Relaxed structures from a DFT study of the reaction Si-C + HF → Si-F + H-C of one molecule with one Si-C bond in amorphous SiOCN with 11% H (modelled as Si40O40N18C10H14)

They can include metastable forms, forms that only their symmetry keeps from distorting, and reference structures, such as a clean host or a free molecule. Many lattices were held, and may come from another functional. Learned potentials proposed many of the starting structures, and made any amorphous part.

A cell of the film with the gas or its products, at a minimum along the reaction's path (10 C, 1 F, 15 H, 18 N, 40 O and 40 Si atoms), relaxed in r2SCAN+rVV10:
124
Lattice="11.2097 -0.1051 0.1623 -0.1026 11.5566 -0.0833 0.1609 -0.0828 11.475" pbc="T T T"
H 6.268 1.774 0.186
Si 4.443 4.337 0.171
Si 5.174 7.046 0.196
C 6.16 0.695 0.381
O 0.004 1.252 0.363
O 10.294 9.028 0.476
Si 3.467 9.247 0.5
Si 0.564 9.799 0.465
Si 8.257 7.179 0.625
N 1.858 8.701 0.589
C 6.717 6.144 0.763
Si 7.93 0.293 0.963
Si 4.354 0.549 0.978
H 0.268 3.738 1.08
O 4.51 8.169 1.143
H 1.697 7.924 1.235
O 8.808 1.645 1.332
O 3.832 10.6 1.349
Si 10.394 1.65 1.803
N 0.015 3.231 1.926
N 4.865 4.234 1.915
F 1.892 6.144 1.855
O 0.53 10.397 2.008
O 8.906 7.158 2.081
O 4.086 1.671 2.192
O 7.799 10.904 2.216
Si 6.169 5.332 2.31
H 1.722 5.786 2.736
N 7.642 4.615 2.864
Si 4.518 3 3.119
Si 8.766 5.924 3.11
N 10.507 0.708 3.222
O 10.173 5.215 3.278
Si 11.171 3.986 3.52
O 5.814 6.448 3.476
Si 10.903 10.675 3.499
O 6.897 8.883 3.586
Si 7.922 10.139 3.634
O 5.972 2.763 3.853
H 0.768 7.901 3.867
N 9.569 9.598 3.895
O 8.434 2.058 3.969
Si 7.467 3.356 4.026
O 1.166 5.022 3.964
Si 6.696 7.489 4.391
Si 9.883 1.591 4.522
H 2.408 2.966 4.571
C 8.439 6.848 4.608
O 10.801 2.926 4.692
O 0.591 10.897 4.749
C 3.443 3.287 4.762
C 0.296 7.688 4.838
O 7.446 11.014 4.947
Si 9.699 8.199 4.954
H 3.866 2.438 5.331
Si 0.609 5.908 5.311
N 7.902 4.034 5.532
H 0.804 8.348 5.557
Si 8.713 5.535 5.811
O 5.902 7.793 5.766
N 9.821 0.594 5.901
O 4.118 5.969 6.044
Si 0.109 -0.032 6.239
Si 3.212 4.617 6.214
N 10.379 5.229 6.217
Si 8.227 0.171 6.332
O 1.76 5.408 6.334
O 9.208 8.64 6.459
O 7.43 1.558 6.669
Si 4.871 7.174 6.849
O 0.852 1.266 6.857
Si 7.79 3.122 6.979
O 7.962 6.105 7.096
O 0.085 10.405 7.341
O 4.155 8.431 7.585
O 8.277 10.787 7.559
H 3.251 11.319 7.608
O 3.358 3.837 7.674
Si 10.523 4.459 7.753
H 1.628 7.63 7.85
N 9.214 3.364 7.931
Si 8.659 9.222 7.865
O 0.582 3.629 7.986
N 6.586 3.86 7.961
O 5.528 6.338 8.051
Si 6.908 5.537 8.167
Si 0.637 2.032 8.296
O 7.221 8.698 8.464
N 3.173 10.863 8.509
C 1.681 8.301 8.714
O 10.584 5.693 8.841
Si 3.315 9.182 8.786
Si 0.328 9.549 8.769
O 4.79 2.098 9.032
Si 3.338 2.901 9.044
N 2.093 1.704 9.099
C 9.834 8.677 9.222
Si 6.186 2.861 9.299
N 10.442 1.517 9.476
O 7.535 1.906 9.458
Si 9.042 2.591 9.494
C 7.783 6.161 9.602
Si 9.573 6.706 9.595
H 1.54 7.681 9.612
Si 7.074 7.841 9.828
Si 2.516 0.202 9.869
C 0.791 10.745 10.235
O 5.549 7.705 10.252
O 3.79 9.396 10.363
Si 10.705 0.321 10.718
N 6.035 3.872 10.678
H 6.278 0.174 10.843
C 3.119 3.586 10.791
N 8.842 3.755 10.785
H 2.426 4.437 10.813
Si 7.449 4.857 10.897
Si 9.298 9.403 10.876
H 9.696 4.241 11.059
N 9.082 11.099 11.092
O 3.466 0.65 11.164
O 9.722 6.486 11.234
H 2.624 2.748 11.283
N 7.898 8.506 11.254
O 4.237 5.827 11.432

A cell of the film after the reaction (10 C, 1 F, 15 H, 18 N, 40 O and 40 Si atoms), relaxed in r2SCAN+rVV10:
124
Lattice="11.2097 -0.1051 0.1623 -0.1026 11.5566 -0.0833 0.1609 -0.0828 11.475" pbc="T T T"
H 2.574 2.729 0.182
Si 4.432 4.414 0.155
Si 5.168 7.094 0.156
O 10.342 8.99 0.369
Si 3.45 9.277 0.426
Si 0.564 9.845 0.377
Si 4.55 0.39 0.549
O 11.166 1.237 0.45
N 1.849 8.721 0.526
Si 8.281 7.19 0.561
C 6.72 6.196 0.706
Si 7.943 0.222 0.813
H 0.152 3.814 1.105
O 4.498 8.223 1.097
O 8.733 1.626 1.212
O 3.8 10.655 1.218
H 1.665 8.074 1.293
O 4.728 1.619 1.583
Si 10.32 1.7 1.736
N 4.945 4.289 1.818
O 0.485 10.427 1.922
O 8.958 7.152 2.002
N 11.139 3.171 2.102
O 7.731 10.939 2.137
Si 6.204 5.38 2.25
Si 4.725 2.818 2.64
N 7.657 4.632 2.801
N 10.431 0.73 3.14
Si 8.794 5.938 3.055
F 3.291 2.688 3.302
O 10.219 5.276 3.272
O 5.766 6.468 3.405
Si 10.842 10.702 3.41
O 6.824 8.926 3.516
Si 11.195 4.015 3.573
Si 7.858 10.18 3.559
H 0.625 7.838 3.74
O 5.9 2.779 3.76
N 9.502 9.631 3.802
O 8.371 2.075 3.91
Si 7.412 3.373 3.958
O 1.147 4.99 4.152
Si 6.632 7.526 4.315
Si 9.825 1.604 4.458
C 8.366 6.885 4.515
O 10.727 2.927 4.687
C 0.197 7.724 4.746
O 0.531 10.92 4.657
H 3.621 4.303 4.795
Si 9.624 8.237 4.871
O 7.394 11.044 4.887
Si 0.473 5.978 5.326
H 0.756 8.42 5.387
N 7.763 4.068 5.464
H 2.856 3.001 5.713
Si 8.58 5.573 5.727
O 5.806 7.798 5.677
N 9.775 0.61 5.84
C 3.518 3.869 5.787
H 4.498 3.532 6.138
N 10.209 5.259 6.132
Si 11.271 -0.137 6.324
Si 8.179 0.199 6.275
O 9.122 8.684 6.367
O 3.581 6.579 6.492
O 7.36 1.581 6.606
O 1.37 5.71 6.652
O 0.837 1.204 6.855
Si 7.679 3.158 6.913
Si 2.884 5.147 6.91
Si 4.847 7.458 6.928
O 7.838 6.184 6.994
O 11.214 10.273 7.398
O 8.24 10.823 7.511
Si 10.419 4.481 7.64
H 1.745 7.874 7.589
H 3.612 -0.038 7.702
O 4.439 8.834 7.661
O 0.463 3.601 7.763
Si 8.653 9.257 7.798
N 9.09 3.407 7.871
N 6.468 3.934 7.865
O 5.487 6.448 8.003
Si 6.836 5.6 8.093
Si 0.536 2.059 8.218
O 3 4.507 8.434
O 7.229 8.733 8.425
N 3.04 11.018 8.364
C 1.766 8.411 8.543
Si 3.336 9.379 8.72
Si 0.338 9.574 8.667
O 10.536 5.656 8.782
O 4.566 2.362 8.979
N 1.947 1.878 9.146
C 9.856 8.663 9.126
Si 6.04 2.98 9.217
Si 3.121 3.125 9.324
H 1.66 7.656 9.335
N 10.335 1.544 9.395
O 7.376 1.988 9.372
Si 8.924 2.615 9.417
C 7.753 6.181 9.523
Si 9.553 6.701 9.513
Si 2.443 0.321 9.746
Si 7.077 7.866 9.778
C 0.787 10.802 10.146
O 5.553 7.773 10.227
O 3.771 9.481 10.303
H 6.584 0.309 10.399
Si 10.697 0.371 10.644
N 5.962 3.967 10.603
N 8.762 3.759 10.727
Si 7.409 4.897 10.827
Si 9.35 9.381 10.778
O 3.534 0.668 10.933
H 9.633 4.222 10.989
N 9.155 11.064 11.019
C 3.045 3.542 11.123
O 9.712 6.469 11.149
N 7.939 8.514 11.185
H 6.368 10.406 11.238
H 2.294 4.33 11.266
C 6.439 -0.051 11.422
O 4.192 5.897 11.411

A cell of the film with the gas or its products, at a minimum along the reaction's path (10 C, 1 F, 15 H, 18 N, 40 O and 40 Si atoms), relaxed in r2SCAN+rVV10:
124
Lattice="11.2097 -0.1051 0.1623 -0.1026 11.5566 -0.0833 0.1609 -0.0828 11.475" pbc="T T T"
H 6.251 1.777 0.203
Si 4.417 4.311 0.152
Si 5.148 7.019 0.183
C 6.137 0.691 0.364
Si 0.535 9.776 0.444
O 11.194 1.095 0.502
O 10.269 8.995 0.456
Si 3.448 9.221 0.48
Si 8.229 7.144 0.604
N 1.834 8.665 0.611
C 6.688 6.111 0.738
Si 7.901 0.27 0.945
Si 4.327 0.529 0.943
H 0.303 3.656 1.032
O 4.494 8.149 1.13
O 8.797 1.615 1.305
O 3.82 10.575 1.317
H 1.674 8.087 1.437
Si 10.384 1.617 1.779
N 0.028 3.186 1.891
N 4.837 4.201 1.893
O 0.5 10.354 1.994
O 8.867 7.135 2.062
O 4.046 1.647 2.16
O 7.772 10.875 2.194
Si 6.142 5.297 2.289
N 7.612 4.577 2.839
Si 4.482 2.968 3.099
Si 8.744 5.883 3.078
N 10.481 0.673 3.197
O 10.153 5.178 3.186
Si 11.18 3.975 3.472
O 5.785 6.417 3.451
Si 10.872 10.644 3.484
O 6.87 8.849 3.565
Si 7.893 10.106 3.613
O 5.938 2.728 3.827
O 8.394 2.013 3.941
O 1.143 4.999 3.932
H 0.76 7.88 3.855
N 9.539 9.565 3.878
Si 7.436 3.317 4
Si 6.673 7.452 4.368
Si 9.855 1.571 4.489
H 2.373 2.953 4.544
O 10.756 2.914 4.636
C 8.416 6.805 4.577
C 3.411 3.257 4.741
O 0.561 10.863 4.73
C 0.272 7.653 4.813
Si 9.679 8.153 4.92
O 7.416 10.978 4.929
H 3.822 2.402 5.311
Si 0.594 5.864 5.257
N 7.874 3.995 5.505
H 0.764 8.307 5.549
O 5.878 7.762 5.746
Si 8.691 5.496 5.783
N 9.797 0.575 5.869
O 4.091 5.942 6.03
Si 3.177 4.591 6.19
N 10.354 5.2 6.186
Si 8.208 0.143 6.303
O 1.73 5.383 6.313
Si 11.187 11.392 6.297
O 9.186 8.566 6.437
O 7.406 1.521 6.655
O 0.818 1.233 6.847
Si 4.84 7.148 6.828
Si 7.762 3.088 6.955
O 7.929 6.071 7.063
O 11.217 10.264 7.479
O 8.289 10.737 7.516
O 4.136 8.411 7.575
O 3.323 3.815 7.656
Si 10.498 4.433 7.718
H 1.584 7.594 7.81
Si 8.682 9.181 7.833
H 3.62 11.303 7.809
N 9.182 3.343 7.91
N 6.551 3.827 7.93
O 0.551 3.599 7.958
O 5.509 6.321 8.032
Si 6.879 5.502 8.135
Si 0.603 2.006 8.277
N 2.998 10.811 8.442
O 7.202 8.707 8.459
H 6.297 10.088 8.487
C 1.637 8.254 8.683
Si 0.299 9.518 8.737
F 5.759 10.858 8.652
O 10.563 5.661 8.816
Si 3.258 9.147 8.763
O 4.748 2.072 9.01
Si 3.299 2.88 9.024
N 2.049 1.694 9.098
C 9.811 8.634 9.207
Si 6.149 2.828 9.27
O 7.504 1.887 9.437
N 10.406 1.49 9.458
Si 9.01 2.568 9.471
C 7.762 6.131 9.569
Si 9.554 6.668 9.575
H 1.486 7.626 9.573
Si 2.458 0.175 9.838
Si 7.055 7.799 9.816
O 5.528 7.669 10.233
C 0.753 10.705 10.21
O 3.735 9.315 10.342
N 5.998 3.857 10.642
Si 10.667 0.288 10.694
H 6.261 0.199 10.815
C 3.092 3.563 10.775
N 8.807 3.728 10.765
H 2.39 4.407 10.792
Si 7.418 4.829 10.868
Si 9.272 9.372 10.857
O 3.434 0.61 11.127
H 9.661 4.202 11.063
N 9.048 11.065 11.068
O 9.695 6.452 11.214
N 7.872 8.471 11.233
H 2.605 2.719 11.264
O 4.191 5.808 11.452

A cell of the film with the gas or its products, at a minimum along the reaction's path (10 C, 1 F, 15 H, 18 N, 40 O and 40 Si atoms), relaxed in r2SCAN+rVV10:
124
Lattice="11.2097 -0.1051 0.1623 -0.1026 11.5566 -0.0833 0.1609 -0.0828 11.475" pbc="T T T"
O 4.034 5.87 0.028
H 6.261 1.753 0.218
Si 4.43 4.292 0.199
Si 5.15 7.002 0.228
C 6.156 0.672 0.406
O 0.006 1.204 0.387
O 10.277 8.995 0.494
Si 3.454 9.209 0.527
Si 0.545 9.771 0.485
Si 8.225 7.149 0.646
N 1.839 8.657 0.661
C 6.694 6.104 0.784
Si 7.926 0.273 0.991
Si 4.346 0.516 0.996
H 0.32 3.667 1.082
O 4.495 8.134 1.174
O 8.815 1.62 1.353
O 3.835 10.562 1.361
H 1.678 8.084 1.491
Si 10.404 1.624 1.824
N 0.044 3.193 1.939
N 4.852 4.189 1.942
O 0.504 10.351 2.037
O 8.857 7.147 2.109
O 4.072 1.636 2.205
Si 6.153 5.291 2.335
O 7.782 10.888 2.251
N 7.628 4.581 2.89
Si 8.756 5.892 3.124
N 10.498 0.68 3.243
Si 4.497 2.954 3.152
O 10.169 5.192 3.218
Si 11.189 3.985 3.518
O 5.803 6.419 3.492
Si 10.886 10.65 3.528
O 6.878 8.859 3.626
Si 7.909 10.106 3.658
O 5.956 2.729 3.881
H 0.77 7.901 3.927
N 9.546 9.579 3.936
O 8.4 2.008 3.992
O 1.152 5.008 3.982
Si 7.451 3.321 4.05
Si 6.686 7.449 4.416
Si 9.865 1.575 4.532
H 2.378 2.947 4.569
C 8.434 6.81 4.629
O 10.757 2.923 4.68
C 3.417 3.238 4.779
O 0.574 10.866 4.773
C 0.281 7.663 4.883
Si 9.686 8.165 4.986
O 7.386 10.995 4.981
H 5.648 11.303 5.123
H 3.815 2.37 5.339
Si 0.614 5.868 5.313
F 4.849 -0.036 5.404
N 7.896 3.999 5.553
H 0.774 8.312 5.623
Si 8.712 5.5 5.834
O 5.891 7.754 5.79
N 9.803 0.561 5.906
O 4.12 5.915 6.055
Si 3.197 4.571 6.223
N 10.374 5.202 6.24
Si -0.008 11.499 6.176
Si 8.222 0.153 6.366
O 1.754 5.377 6.36
O 9.171 8.61 6.484
O 7.418 1.53 6.698
O 0.816 1.25 6.878
Si 4.852 7.127 6.863
Si 7.783 3.096 7.002
O 7.952 6.07 7.116
O 0.053 10.382 7.364
O 4.126 8.375 7.603
O 8.259 10.758 7.582
H 3.375 11.274 7.644
O 3.347 3.796 7.69
Si 10.517 4.434 7.774
H 1.588 7.589 7.858
Si 8.632 9.189 7.891
N 9.207 3.334 7.955
O 0.572 3.604 8.026
N 6.576 3.828 7.983
O 5.516 6.304 8.072
Si 6.896 5.505 8.185
Si 0.624 2.005 8.323
O 7.191 8.674 8.492
N 3.156 10.811 8.521
C 1.646 8.26 8.721
Si 3.283 9.131 8.795
Si 0.302 9.516 8.783
O 10.567 5.665 8.869
N 2.083 1.664 9.115
O 4.782 2.057 9.051
Si 3.33 2.859 9.053
C 9.808 8.647 9.245
Si 6.173 2.828 9.316
N 10.431 1.487 9.507
O 7.525 1.877 9.481
Si 9.032 2.563 9.518
C 7.764 6.132 9.624
Si 9.553 6.676 9.62
H 1.502 7.64 9.619
Si 2.51 0.16 9.876
Si 7.045 7.807 9.852
O 5.521 7.654 10.28
C 0.782 10.703 10.252
O 3.73 9.318 10.386
Si 10.696 0.286 10.742
N 6.015 3.845 10.694
C 3.111 3.542 10.805
N 8.824 3.725 10.809
H 2.412 4.389 10.814
H 6.283 0.157 10.866
Si 7.431 4.826 10.916
Si 9.275 9.371 10.899
H 9.676 4.206 11.099
N 9.071 11.068 11.12
O 3.46 0.604 11.176
H 2.615 2.703 11.293
O 9.697 6.46 11.262
N 7.87 8.477 11.276

A cell of the film after the reaction (10 C, 1 F, 15 H, 18 N, 40 O and 40 Si atoms), relaxed in r2SCAN+rVV10:
124
Lattice="11.2097 -0.1051 0.1623 -0.1026 11.5566 -0.0833 0.1609 -0.0828 11.475" pbc="T T T"
Si 4.413 4.305 0.072
Si 5.146 6.998 0.064
O 0.064 1.235 0.313
C 6.2 0.914 0.521
Si 8.111 7.221 0.536
O 10.281 9.022 0.466
Si 3.44 9.202 0.455
Si 0.547 9.799 0.45
C 6.653 6.104 0.651
N 1.83 8.682 0.67
H 6.299 1.986 0.755
Si 4.366 0.551 0.929
Si 7.962 0.343 0.976
H 0.493 3.634 1.016
O 4.486 8.098 1.052
O 3.91 10.56 1.243
O 8.895 1.664 1.318
H 1.676 8.181 1.547
Si 10.485 1.652 1.768
N 4.801 4.244 1.831
N 0.15 3.208 1.873
O 8.711 7.214 2.017
O 0.505 10.4 1.992
O 4 1.663 2.14
Si 6.119 5.332 2.236
O 7.815 10.915 2.199
N 7.591 4.611 2.796
Si 4.443 3.005 3.048
O 10.156 5.244 2.958
Si 8.729 5.932 3.004
N 10.521 0.722 3.198
Si 11.154 4.057 3.398
O 5.786 6.456 3.398
Si 10.878 10.681 3.486
O 6.872 8.877 3.559
Si 7.904 10.125 3.605
O 5.902 2.785 3.779
O 8.333 2.002 3.903
O 1.082 5.075 3.923
H 0.775 7.932 3.912
N 9.55 9.593 3.88
Si 7.414 3.341 3.955
Si 6.68 7.466 4.34
Si 9.816 1.622 4.446
H 2.319 3.011 4.454
O 10.643 3.018 4.549
C 8.439 6.817 4.539
C 3.361 3.282 4.675
O 0.566 10.891 4.732
C 0.267 7.694 4.857
Si 9.674 8.182 4.929
O 7.414 10.986 4.919
H 3.741 2.4 5.225
Si 0.575 5.899 5.278
N 7.884 4 5.461
H 0.738 8.344 5.609
O 5.883 7.741 5.724
N 9.786 0.626 5.836
Si 8.677 5.511 5.756
O 4.101 5.919 5.989
Si 3.165 4.586 6.148
N 10.334 5.23 6.196
Si 8.206 0.165 6.28
O 1.726 5.39 6.303
Si 11.276 -0.11 6.36
O 9.146 8.594 6.437
O 7.386 1.531 6.613
O 0.811 1.301 6.795
Si 4.848 7.117 6.807
Si 7.753 3.092 6.911
O 7.853 6.084 6.997
O 0.017 10.443 7.317
O 4.111 8.376 7.533
O 8.28 10.789 7.51
O 3.312 3.784 7.6
H 3.336 11.279 7.592
Si 10.472 4.463 7.735
H 1.507 7.631 7.706
Si 8.63 9.219 7.832
N 9.163 3.354 7.896
N 6.506 3.793 7.855
O 0.533 3.634 7.989
O 5.474 6.29 8.034
Si 6.844 5.463 8.082
Si 0.607 2.029 8.254
O 7.196 8.712 8.452
N 3.136 10.802 8.462
C 1.585 8.267 8.593
Si 3.222 9.114 8.702
Si 0.268 9.543 8.717
O 10.517 5.703 8.819
N 2.063 1.66 9.043
O 4.748 2.038 8.956
Si 3.306 2.855 8.968
Si 6.145 2.805 9.212
C 9.778 8.685 9.201
N 10.425 1.488 9.43
O 7.503 1.865 9.373
Si 9.013 2.543 9.442
C 7.771 5.946 9.521
Si 9.468 6.713 9.54
H 1.441 7.613 9.466
Si 2.503 0.163 9.818
H 7.085 6.743 9.756
Si 6.689 8.877 9.98
F 6.103 10.342 10.089
O 5.583 7.748 10.179
C 0.779 10.708 10.2
O 3.624 9.236 10.304
N 6.002 3.79 10.614
Si 10.712 0.319 10.686
C 3.084 3.541 10.719
H 2.373 4.377 10.724
N 8.822 3.636 10.788
H 6.393 0.798 10.904
Si 7.436 4.739 10.855
Si 9.306 9.426 10.872
O 3.482 0.605 11.098
H 9.676 4.075 11.131
N 9.09 11.123 11.083
H 2.61 2.693 11.212
O 4.206 5.796 11.243
O 9.601 6.568 11.185
N 7.829 8.639 11.261

A cell of the film with the gas or its products, at a minimum along the reaction's path (10 C, 1 F, 15 H, 18 N, 40 O and 40 Si atoms), relaxed in r2SCAN+rVV10:
124
Lattice="11.2097 -0.1051 0.1623 -0.1026 11.5566 -0.0833 0.1609 -0.0828 11.475" pbc="T T T"
H 6.236 1.794 0.192
Si 4.419 4.343 0.16
Si 5.149 7.05 0.179
C 6.128 0.714 0.382
O 10.268 9.01 0.447
Si 0.533 9.792 0.445
O 11.2 1.124 0.51
Si 3.451 9.262 0.504
Si 8.223 7.167 0.589
N 1.842 8.686 0.605
C 6.691 6.13 0.711
Si 7.907 0.299 0.951
Si 4.32 0.556 0.979
H 0.256 3.716 1.035
O 4.512 8.194 1.122
O 8.804 1.645 1.295
H 1.678 8.085 1.415
O 3.804 10.609 1.362
Si 10.387 1.647 1.785
N 0.015 3.228 1.894
N 4.855 4.223 1.896
O 8.868 7.147 2.045
O 0.499 10.362 1.998
O 4.028 1.674 2.195
O 7.773 10.917 2.204
Si 6.149 5.345 2.269
N 7.588 4.614 2.862
Si 4.537 2.983 3.084
Si 8.726 5.917 3.083
N 10.504 0.702 3.2
O 10.126 5.196 3.223
O 5.769 6.547 3.323
Si 11.173 4.006 3.483
Si 10.876 10.667 3.487
O 6.864 8.91 3.578
Si 7.895 10.153 3.623
O 5.982 2.662 3.782
O 8.427 2.027 3.898
O 1.125 5.054 3.94
H 0.747 7.927 3.887
N 9.536 9.599 3.88
Si 7.456 3.322 4.001
Si 6.639 7.496 4.341
Si 9.872 1.599 4.492
H 2.428 3.258 4.502
O 10.796 2.929 4.647
C 8.382 6.839 4.572
O 0.566 10.894 4.735
C 3.476 3.42 4.782
C 0.242 7.689 4.834
Si 9.647 8.189 4.93
O 7.422 11.024 4.937
H 4.824 4.516 4.982
F 5.678 4.862 5.294
Si 0.528 5.897 5.263
H 3.775 2.532 5.365
N 8.002 3.943 5.494
H 0.719 8.331 5.59
O 5.809 7.771 5.702
Si 8.662 5.511 5.769
N 9.804 0.606 5.878
N 10.308 5.244 6.199
O 3.747 6.228 6.18
Si 8.213 0.173 6.317
Si 3.08 4.74 6.334
Si 11.294 -0.135 6.386
O 1.561 5.314 6.374
O 9.155 8.627 6.436
O 7.401 1.542 6.669
O 0.827 1.258 6.866
Si 4.805 7.253 6.855
Si 7.788 3.104 6.956
O 7.862 6.092 7.016
O 0.054 10.4 7.32
O 8.271 10.789 7.544
O 4.235 8.557 7.628
H 3.284 11.384 7.637
O 3.3 3.915 7.74
Si 10.492 4.462 7.724
H 1.663 7.682 7.78
Si 8.632 9.219 7.842
N 9.185 3.363 7.934
N 6.558 3.841 7.919
O 0.531 3.619 8
O 5.454 6.313 7.985
Si 6.842 5.525 8.107
Si 0.587 2.027 8.3
O 7.188 8.703 8.438
N 3.143 10.912 8.521
C 1.692 8.323 8.668
Si 0.307 9.543 8.742
O 10.561 5.699 8.812
Si 3.309 9.238 8.788
O 4.732 2.115 9.016
N 2.04 1.727 9.12
Si 3.284 2.919 9.074
C 9.81 8.671 9.195
Si 6.143 2.863 9.261
O 7.488 1.906 9.449
N 10.394 1.501 9.473
Si 9 2.586 9.484
C 7.741 6.155 9.537
H 1.556 7.665 9.54
Si 9.535 6.702 9.552
Si 7.033 7.83 9.79
Si 2.471 0.223 9.879
O 5.504 7.682 10.216
C 0.762 10.733 10.221
O 3.752 9.42 10.374
N 5.983 3.892 10.63
Si 10.667 0.307 10.71
H 6.24 0.201 10.841
C 3.08 3.592 10.818
N 8.794 3.753 10.77
H 2.384 4.441 10.834
Si 7.411 4.861 10.842
Si 9.266 9.391 10.851
H 9.646 4.236 11.054
N 9.048 11.084 11.081
O 3.424 0.662 11.176
O 9.679 6.475 11.191
N 7.861 8.492 11.217
H 2.593 2.755 11.319
O 4.183 5.839 11.485

A cell of the film with the gas or its products, at a minimum along the reaction's path (10 C, 1 F, 15 H, 18 N, 40 O and 40 Si atoms), relaxed in r2SCAN+rVV10:
124
Lattice="11.2097 -0.1051 0.1623 -0.1026 11.5566 -0.0833 0.1609 -0.0828 11.475" pbc="T T T"
H 6.239 1.872 0.179
Si 4.409 4.411 0.161
Si 5.13 7.121 0.189
C 6.134 0.791 0.367
Si 0.524 9.89 0.446
O 11.195 1.217 0.51
O 10.256 9.115 0.455
Si 3.432 9.328 0.488
Si 8.205 7.268 0.607
N 1.818 8.775 0.622
C 6.673 6.223 0.745
Si 7.904 0.392 0.951
Si 4.324 0.635 0.958
H 0.298 3.785 1.041
O 4.475 8.253 1.135
O 8.794 1.739 1.313
O 3.813 10.68 1.322
H 1.656 8.203 1.452
Si 10.383 1.742 1.785
N 0.024 3.312 1.899
N 4.832 4.307 1.903
O 0.484 10.469 1.998
O 8.837 7.267 2.069
O 4.051 1.754 2.166
O 7.762 11.005 2.21
Si 6.133 5.41 2.296
N 7.608 4.7 2.85
Si 4.477 3.072 3.114
Si 8.736 6.011 3.084
N 10.477 0.799 3.203
O 10.15 5.311 3.177
Si 11.169 4.104 3.478
O 5.783 6.538 3.452
Si 10.866 10.768 3.489
O 6.858 8.979 3.588
Si 7.888 10.226 3.617
O 5.936 2.849 3.841
O 1.131 5.127 3.942
H 0.751 8.021 3.889
N 9.525 9.697 3.897
O 8.381 2.128 3.952
Si 7.431 3.44 4.01
Si 6.666 7.568 4.377
Si 9.845 1.694 4.493
H 2.358 3.064 4.53
O 10.738 3.042 4.64
C 8.413 6.929 4.589
C 3.397 3.357 4.74
O 0.554 10.984 4.734
C 0.261 7.782 4.844
Si 9.665 8.283 4.947
O 7.367 11.118 4.939
H 5.639 11.454 5.053
F 4.835 0.126 5.299
H 3.796 2.488 5.299
Si 0.593 5.987 5.273
N 7.875 4.118 5.513
H 0.752 8.43 5.585
Si 8.691 5.618 5.794
O 5.87 7.872 5.751
N 9.784 0.681 5.867
O 4.099 6.033 6.016
Si 3.176 4.689 6.184
N 10.353 5.32 6.2
Si 8.203 0.272 6.326
O 1.733 5.495 6.32
Si 11.284 -0.045 6.383
O 9.15 8.727 6.444
O 7.397 1.649 6.659
O 0.798 1.367 6.84
Si 4.831 7.245 6.824
Si 7.762 3.215 6.962
O 7.932 6.189 7.077
O 0.032 10.5 7.325
O 8.238 10.876 7.541
O 4.104 8.494 7.563
H 3.344 11.394 7.605
O 3.326 3.915 7.651
Si 10.496 4.553 7.734
H 1.567 7.706 7.82
N 9.186 3.453 7.915
N 6.556 3.947 7.943
Si 8.612 9.307 7.852
O 0.551 3.722 7.986
O 5.495 6.423 8.033
Si 6.875 5.624 8.146
Si 0.603 2.123 8.284
O 7.17 8.793 8.453
N 3.133 10.93 8.483
C 1.624 8.377 8.683
Si 0.282 9.634 8.744
O 10.546 5.784 8.829
Si 3.262 9.249 8.756
O 4.762 2.176 9.01
Si 3.309 2.978 9.015
N 2.062 1.783 9.077
C 9.788 8.766 9.205
Si 6.152 2.947 9.277
O 7.504 1.996 9.44
N 10.41 1.606 9.467
Si 9.011 2.682 9.478
C 7.744 6.251 9.584
Si 9.532 6.794 9.581
H 1.48 7.758 9.581
Si 2.488 0.279 9.839
Si 7.024 7.926 9.812
O 5.5 7.773 10.24
C 0.76 10.821 10.213
O 3.709 9.436 10.347
Si 10.674 0.404 10.702
N 5.994 3.964 10.654
H 6.261 0.276 10.827
C 3.09 3.662 10.767
N 8.804 3.845 10.769
H 2.392 4.509 10.776
Si 7.41 4.945 10.876
Si 9.254 9.49 10.859
O 3.439 0.723 11.138
H 9.656 4.325 11.059
N 9.049 11.186 11.08
O 9.677 6.579 11.223
N 7.849 8.596 11.236
H 2.594 2.822 11.255
O 4.175 5.907 11.463
